Tetragonal LiBaAlSb2 from first principles

LiBaAlSb2 was derived from LiBaInSb2 (I-4m2; itself a constructed crystal) by replacing In by Al.

How was it computed?
Structure relaxed by r2SCAN in the program VASP. Also run on that structure: the hybrid HSE06 (VASP).

Computing times, on virtual CPUs of a shared Intel Xeon server
Method | k-points | One run
r2SCAN (VASP) | 8×8×8 | not given
r2SCAN (GPAW) | 8×8×8 | 6.3 min on 8 CPUs
LAK (VASP) | 8×8×8 | not given
HSE06 (VASP) | 5×5×5 | not given
One run is the wall time to compute the 5-atom cell from scratch, at fixed geometry with those k-points, plus any analysis of its bands, orbitals and charges, which differs between methods.

Spin-orbit coupling is left out of the gap, though the crystal holds Sb. A mobility here is the drift mobility that phonons alone allow, with no impurities, defects or alloy disorder; a Hall mobility can be 0.6 to 2 times that. It is from the Boltzmann equation at the r2SCAN geometry, with bands fitted to a separate HSE06 run and spin–orbit coupling added. The phonons and couplings are PBEsol's, as the program for them takes no meta-GGA. The phonons are adjusted to match the speeds of sound and zone-centre vibrations of r2SCAN (VASP), and PBEsol's permittivity is lowered by a rule tuned to measured ones. In tests with r2SCAN the mobility was 0.7 to 1.2 times the highest measured one for the purest crystals (Si, Ge, GaAs and InP). Across 33 crystals this ratio was typically 1.3, as it was with PBEsol, and between 0.8 and 5 in four cases out of five. A change of under about 10% can be numerical. For electrons, two kinds of valley lie so close in energy that HSE06's usual error could change the mobility greatly.

Where are the atoms?
The crystal is tetragonal (I-4m2). Its primitive cell in POSCAR format:
LiBaAlSb2
1.0
0 -4.3949 0
-4.3949 0 0
2.1974 -2.1974 -7.2935
Li Al Sb Ba
1 1 2 1
Direct
0 0 0
0.5 0.5 0
0.614 0.886 0.772
0.886 0.614 0.228
0.25 0.25 0.5

What is known of its stability?
At 0 K, r2SCAN finds no imaginary vibration at the zone centre.

What does the calculation predict?
Property | r2SCAN | HSE06
Band gap (eV) | 0.64 | 0.84
Formation energy (eV/atom) | −0.838 | n/a
Volume per atom (Å³) | 28.17 | n/a
Electron mobility at 300 K (mean over directions), in cm²/(V s) | 89.6 | n/a

In r2SCAN the gap is indirect; the valence edge is mainly Sb p. PBEsol in the program Quantum ESPRESSO disagrees on the band gap, giving 0.13 eV. Local-orbital WC in the program SIESTA disagrees on the band gap, giving 0.38 eV.